Relaxed structures: R-3c LaAlO3(01-12) on I-4 Cu2ZnSnS4(001)

2 cells of LaAlO3(01-12) on 2 of Cu2ZnSnS4(001), with [2-201] along [110]; the film is strained by +1.1% and +0.9% in the plane and −0.5% along its normal. The learned potential PET-MAD placed the film on the substrate, for up to three pairs of terminations. DFT then relaxed up to 6 Å on each side of the interface, with the rest of the substrate held and the rest of the film rigid, and the same atoms of each slab alone.

The interface (20 Al, 20 Cu, 20 La, 60 O, 40 S, 10 Sn and 10 Zn atoms), relaxed in r2SCAN+rVV10:
180
Lattice="5.3958 5.3958 0 -5.3958 5.3958 0 0 0 60.48" pbc="T T F"
Sn -2.011 4.812 7.108
Cu -0.123 2.827 8.027
S 1.45 4.235 8.226
S 3.944 6.588 8.227
S -4.053 4.078 8.327
S -1.204 6.821 8.309
Zn 2.673 2.724 9.398
Cu 0.039 0.102 9.498
Zn 2.616 7.963 9.483
Cu -0.026 5.345 9.56
S 4.023 4.155 10.843
S -1.45 4.073 10.913
S 1.371 6.588 10.933
S -3.949 6.685 10.898
Sn 0.007 2.693 12.24
Sn -0.009 8.102 12.223
Cu -2.689 5.389 12.282
Cu 2.738 5.356 12.276
S -3.968 4.091 13.674
S 1.427 4.091 13.674
S -1.427 6.701 13.674
S 3.968 6.701 13.674
Zn 0 0 14.974
Cu -2.698 2.698 14.974
Cu 2.698 2.698 14.974
Zn 0 5.396 14.974
S 1.305 1.427 16.273
S -1.305 3.968 16.273
S 1.305 6.823 16.273
S -1.305 9.364 16.273
Cu 0 2.698 17.666
Sn -2.698 5.396 17.666
Sn 2.698 5.396 17.666
Cu 0 8.094 17.666
S -1.27 1.393 19.058
S 1.27 4.003 19.058
S -1.27 6.789 19.058
S 1.27 9.399 19.058
Cu 0 0 20.358
Zn -2.698 2.698 20.358
Zn 2.698 2.698 20.358
Cu 0 5.396 20.358
S -1.393 4.125 21.658
S 4.003 4.125 21.658
S -4.003 6.666 21.658
S 1.393 6.666 21.658
Sn 0 2.698 23.05
Cu -2.698 5.396 23.05
Cu 2.698 5.396 23.05
Sn 0 8.094 23.05
S -3.968 4.091 24.443
S 1.427 4.091 24.443
S -1.427 6.701 24.443
S 3.968 6.701 24.443
Zn 0 0 25.743
Cu -2.698 2.698 25.743
Cu 2.698 2.698 25.743
Zn 0 5.396 25.743
S 1.305 1.427 27.042
S -1.305 3.968 27.042
S 1.305 6.823 27.042
S -1.305 9.364 27.042
Cu 0.006 2.705 28.432
Cu -0.003 8.088 28.425
Sn -2.697 5.41 28.459
Sn 2.688 5.401 28.47
S -1.209 1.351 29.809
S 1.26 3.989 29.835
S -1.207 6.758 29.83
S 1.29 9.365 29.789
Zn -2.576 2.774 31.119
Zn -2.646 8.101 31.125
Cu -0.055 10.64 31.179
Cu -0.075 5.336 31.273
S 1.272 1.374 32.183
S 1.367 6.792 32.203
S -1.361 4.027 32.621
S -1.281 9.268 32.584
Cu -2.981 5.247 33.332
Sn 3.04 5.804 33.851
O 1.295 5.015 34.599
O -4.376 5.226 34.622
La 0.899 2.687 34.734
La 0.853 8.302 34.739
O 2.341 6.818 36.328
O -0.339 6.857 36.251
O -0.346 1.454 36.381
Al -4.384 5.437 36.435
Al 0.982 5.4 36.384
O -3.068 6.828 36.387
O -0.392 4.011 36.502
O -0.412 9.413 36.545
Al -1.728 2.69 36.641
O -3.091 3.967 36.61
O 2.335 3.959 36.706
Al -1.723 8.057 36.663
La -1.705 5.365 38.279
La 3.691 5.38 38.271
O -4.445 5.534 38.319
O 0.917 5.564 38.291
O -1.697 2.529 38.415
La 0.986 2.687 38.381
O -1.637 7.866 38.424
La 0.982 8.082 38.382
O -0.313 3.985 40.139
O -3.009 4.098 40.094
O 2.387 4.097 40.068
O -0.312 9.378 40.143
Al -4.414 5.383 40.229
Al 0.978 5.387 40.222
Al -1.718 2.684 40.255
O -3.124 6.787 40.327
O 2.271 6.787 40.327
Al -1.712 8.074 40.254
O -0.422 1.274 40.368
O -0.422 6.67 40.368
La 0.979 2.684 42.112
O -1.752 2.843 42.111
O -4.384 5.217 42.113
O 1.012 5.217 42.113
La -1.722 5.378 42.111
La 3.673 5.378 42.111
La 0.979 8.08 42.112
O -1.752 8.239 42.111
O -0.315 1.395 43.857
O -3.014 6.67 43.898
O 2.382 6.67 43.898
O -0.315 6.79 43.857
Al -1.725 2.682 43.991
Al -4.423 5.38 43.991
Al 0.973 5.38 43.991
Al -1.725 8.077 43.991
O -3.13 3.972 44.127
O 2.266 3.972 44.127
O -0.437 4.089 44.086
O -0.437 9.485 44.086
O -1.697 2.519 45.871
La 0.965 2.68 45.87
La -1.729 5.382 45.871
La 3.667 5.382 45.871
O -4.46 5.541 45.87
O 0.936 5.541 45.87
O -1.697 7.915 45.871
La 0.965 8.075 45.87
O -3.023 4.092 47.616
O 2.373 4.092 47.616
O -0.327 3.972 47.657
O -0.327 9.368 47.657
Al -1.735 2.682 47.75
Al -4.433 5.379 47.751
Al 0.963 5.379 47.751
O -3.145 6.787 47.845
O 2.251 6.787 47.845
Al -1.735 8.078 47.75
O -0.442 1.274 47.886
O -0.442 6.67 47.886
La 0.948 2.685 49.587
O -1.758 2.876 49.56
La 0.948 8.081 49.587
O -1.758 8.271 49.56
O -4.407 5.208 49.691
O 0.989 5.208 49.691
La -1.749 5.4 49.723
La 3.646 5.4 49.723
Al -1.745 2.715 51.319
Al -1.745 8.111 51.319
O -0.391 1.407 51.383
O -3.069 6.784 51.409
O -0.391 6.803 51.383
O 2.327 6.784 51.409
O -0.387 3.926 51.639
Al -4.436 5.269 51.638
Al 0.96 5.269 51.638
O -0.387 9.322 51.639
O -3.112 3.903 51.663
O 2.283 3.903 51.663
La 0.953 2.405 53.146
La 0.953 7.801 53.146
O -4.453 5.698 53.416
O 0.943 5.698 53.416

The strained slab of R-3c LaAlO3(01-12) alone (20 Al, 20 La and 60 O atoms), relaxed in r2SCAN+rVV10:
100
Lattice="5.3958 5.3958 0 -5.3958 5.3958 0 0 0 32" pbc="T T F"
O -4.386 5.024 6.565
O 1.01 5.024 6.565
La 1.001 2.894 6.842
La 1.001 8.29 6.842
O -0.337 1.46 8.302
Al -4.405 5.458 8.338
Al 0.99 5.458 8.338
O -3.058 6.841 8.333
O 2.337 6.841 8.333
O -0.336 6.856 8.301
O -3.046 3.965 8.616
O -0.375 3.979 8.588
O 2.35 3.964 8.616
O -0.375 9.374 8.588
Al -1.698 2.654 8.667
Al -1.698 8.05 8.667
La -1.698 5.359 10.26
La 3.698 5.359 10.26
O -4.433 5.56 10.289
O 0.963 5.561 10.289
O -1.679 2.477 10.427
La 1 2.679 10.397
O -1.679 7.872 10.427
La 1 8.075 10.397
O -0.304 3.979 12.133
O -3.001 4.091 12.083
O 2.395 4.091 12.083
O -0.304 9.375 12.133
Al -4.405 5.382 12.22
Al 0.991 5.382 12.22
Al -1.708 2.672 12.259
O -3.116 6.781 12.331
O 2.28 6.781 12.331
Al -1.707 8.068 12.259
O -0.413 1.269 12.372
O -0.413 6.664 12.372
La 0.988 2.678 14.116
O -1.743 2.837 14.116
O -4.375 5.212 14.117
O 1.02 5.212 14.117
La -1.714 5.372 14.116
La 3.682 5.372 14.116
La 0.988 8.074 14.116
O -1.743 8.233 14.116
O -0.306 1.389 15.862
O -3.006 6.664 15.903
O 2.39 6.664 15.903
O -0.306 6.785 15.862
Al -1.716 2.676 15.996
Al -4.414 5.374 15.996
Al 0.982 5.374 15.996
Al -1.716 8.072 15.996
O -3.121 3.967 16.131
O 2.275 3.967 16.131
O -0.428 4.083 16.09
O -0.428 9.479 16.09
O -1.688 2.514 17.876
La 0.974 2.674 17.875
La -1.72 5.376 17.875
La 3.676 5.376 17.875
O -4.451 5.535 17.875
O 0.945 5.535 17.875
O -1.688 7.91 17.876
La 0.974 8.07 17.875
O -3.014 4.087 19.621
O 2.381 4.087 19.621
O -0.318 3.966 19.662
O -0.318 9.362 19.662
Al -1.726 2.676 19.755
Al -4.424 5.374 19.755
Al 0.972 5.374 19.755
O -3.136 6.781 19.849
O 2.26 6.781 19.849
Al -1.726 8.072 19.755
O -0.434 1.269 19.89
O -0.434 6.664 19.89
La 0.957 2.679 21.591
O -1.75 2.87 21.565
La 0.957 8.075 21.591
O -1.75 8.266 21.565
O -4.398 5.202 21.695
O 0.998 5.202 21.695
La -1.741 5.394 21.727
La 3.655 5.394 21.727
Al -1.736 2.71 23.323
Al -1.736 8.105 23.323
O -0.382 1.402 23.387
O -3.06 6.778 23.413
O -0.382 6.797 23.387
O 2.336 6.778 23.413
O -0.379 3.92 23.643
Al -4.427 5.263 23.642
Al 0.969 5.263 23.642
O -0.379 9.316 23.643
O -3.104 3.897 23.667
O 2.292 3.897 23.667
La 0.962 2.399 25.15
La 0.962 7.795 25.15
O -4.444 5.693 25.421
O 0.952 5.693 25.421

The interface (20 Al, 20 Cu, 20 La, 60 O, 40 S, 10 Sn and 10 Zn atoms), relaxed in r2SCAN+rVV10:
180
Lattice="5.3958 5.3958 0 -5.3958 5.3958 0 0 0 60.48" pbc="T T F"
Cu 2.668 2.717 7.085
Zn 0.033 10.752 7.257
S -1.291 3.991 7.645
S 1.276 6.786 7.64
S 1.306 1.464 8.04
S -1.312 9.31 8.036
Sn -2.445 5.202 9.232
Sn 2.458 5.595 9.222
Cu -0.228 2.874 9.257
Cu 0.237 7.917 9.254
S -1.304 1.371 10.628
S 1.247 4.002 10.626
S -1.238 6.794 10.632
S 1.303 9.428 10.624
Zn -2.701 2.701 11.934
Zn 2.698 2.699 11.905
Cu 0.001 5.392 11.949
Cu 5.391 5.397 11.917
S -1.393 4.125 13.225
S 4.003 4.125 13.225
S -4.003 6.666 13.225
S 1.393 6.666 13.225
Sn 0 2.698 14.617
Cu -2.698 5.396 14.617
Cu 2.698 5.396 14.617
Sn 0 8.094 14.617
S -3.968 4.091 16.009
S 1.427 4.091 16.009
S -1.427 6.701 16.009
S 3.968 6.701 16.009
Zn 0 0 17.309
Cu -2.698 2.698 17.309
Cu 2.698 2.698 17.309
Zn 0 5.396 17.309
S 1.305 1.427 18.609
S -1.305 3.968 18.609
S 1.305 6.823 18.609
S -1.305 9.364 18.609
Cu 0 2.698 20.002
Sn -2.698 5.396 20.002
Sn 2.698 5.396 20.002
Cu 0 8.094 20.002
S -1.27 1.393 21.394
S 1.27 4.003 21.394
S -1.27 6.789 21.394
S 1.27 9.399 21.394
Cu 0 0 22.694
Zn -2.698 2.698 22.694
Zn 2.698 2.698 22.694
Cu 0 5.396 22.694
S -1.393 4.125 23.994
S 4.003 4.125 23.994
S -4.003 6.666 23.994
S 1.393 6.666 23.994
Sn 0 2.698 25.386
Cu -2.698 5.396 25.386
Cu 2.698 5.396 25.386
Sn 0 8.094 25.386
S -3.968 4.091 26.778
S 1.427 4.091 26.778
S -1.427 6.701 26.778
S 3.968 6.701 26.778
Cu 2.696 2.7 28.083
Zn 0.008 5.393 28.09
Cu 2.691 8.092 28.072
Zn 0.003 10.784 28.066
S 1.209 1.504 29.362
S -1.356 3.998 29.388
S 1.358 6.791 29.396
S -1.226 9.289 29.359
Sn -2.796 5.463 30.735
Sn 2.853 5.381 30.756
Cu -0.071 7.874 30.839
Cu -0.071 2.787 30.857
Cu -0.026 5.273 31.919
S 1.572 3.853 32.114
S 1.168 9.442 32.066
S -1.283 1.406 32.312
S -1.497 6.769 32.302
Zn 2.302 7.81 33.236
O 1.077 7.38 34.524
O 0.936 2.308 34.695
La -4.444 5.518 34.765
La 0.991 5.016 34.902
O -3.049 3.918 36.186
Al 1.019 7.883 36.305
O -0.321 9.306 36.271
O 2.351 3.865 36.448
Al 1.003 2.469 36.501
O -0.348 3.868 36.494
O -3.048 6.442 36.627
O -0.356 6.408 36.566
O 2.379 6.4 36.592
O -0.352 1.039 36.678
Al -1.727 5.115 36.667
Al 3.717 5.103 36.691
La -1.708 2.414 38.293
La -1.688 7.807 38.278
O 1.041 8.015 38.275
O 1.041 2.588 38.369
O -1.759 4.946 38.438
La -4.401 5.123 38.41
La 1 5.136 38.424
O 3.714 4.923 38.452
O -0.399 1.142 40.12
O 2.302 6.431 40.147
O -0.39 6.541 40.094
O -3.092 6.423 40.176
Al 1.009 7.834 40.245
Al 1.011 2.428 40.256
Al -1.695 5.123 40.279
Al 3.712 5.12 40.283
O -2.983 3.717 40.395
O 2.413 3.717 40.395
O -0.28 3.833 40.355
O -0.28 9.229 40.355
O 0.98 2.264 42.14
La -1.682 2.424 42.139
La -4.384 5.126 42.139
La 1.012 5.126 42.139
O -1.653 5.285 42.139
O 3.743 5.285 42.139
O 0.98 7.66 42.14
La -1.682 7.82 42.139
O -0.39 3.717 43.926
O -3.09 3.837 43.885
O 2.306 3.837 43.885
O -0.39 9.112 43.926
Al 1.018 2.426 44.019
Al -1.68 5.124 44.019
Al 3.716 5.124 44.019
Al 1.018 7.822 44.019
O -2.968 6.531 44.114
O 2.428 6.531 44.114
O -0.275 1.019 44.154
O -0.275 6.415 44.154
La -1.676 2.429 45.899
O 1.056 2.587 45.898
O -1.708 4.962 45.899
O 3.688 4.962 45.899
La -4.37 5.122 45.898
La 1.026 5.122 45.898
La -1.676 7.824 45.899
O 1.056 7.983 45.898
O -0.381 1.139 47.644
O -0.381 6.535 47.644
O -3.078 6.415 47.685
O 2.318 6.415 47.685
Al 1.028 2.426 47.778
Al -1.669 5.124 47.778
Al 3.726 5.124 47.778
Al 1.028 7.822 47.778
O -2.962 3.717 47.914
O 2.434 3.717 47.914
O -0.26 3.833 47.873
O -0.26 9.229 47.873
La -4.353 5.127 49.614
La 1.043 5.127 49.614
O -1.646 5.318 49.588
O 3.75 5.318 49.588
O 1.002 2.255 49.718
O 1.002 7.651 49.718
La -1.655 2.447 49.75
La -1.655 7.843 49.75
Al -1.66 5.158 51.347
Al 3.736 5.158 51.347
O -3.013 3.85 51.41
O -0.336 3.831 51.436
O 2.382 3.85 51.41
O -0.336 9.226 51.436
O -0.292 0.95 51.691
Al 1.031 2.316 51.666
O -0.292 6.345 51.691
O -3.017 6.368 51.667
O 2.379 6.368 51.667
Al 1.031 7.712 51.666
La -4.358 4.847 53.174
La 1.038 4.847 53.174
O 1.048 2.745 53.444
O 1.048 8.141 53.444
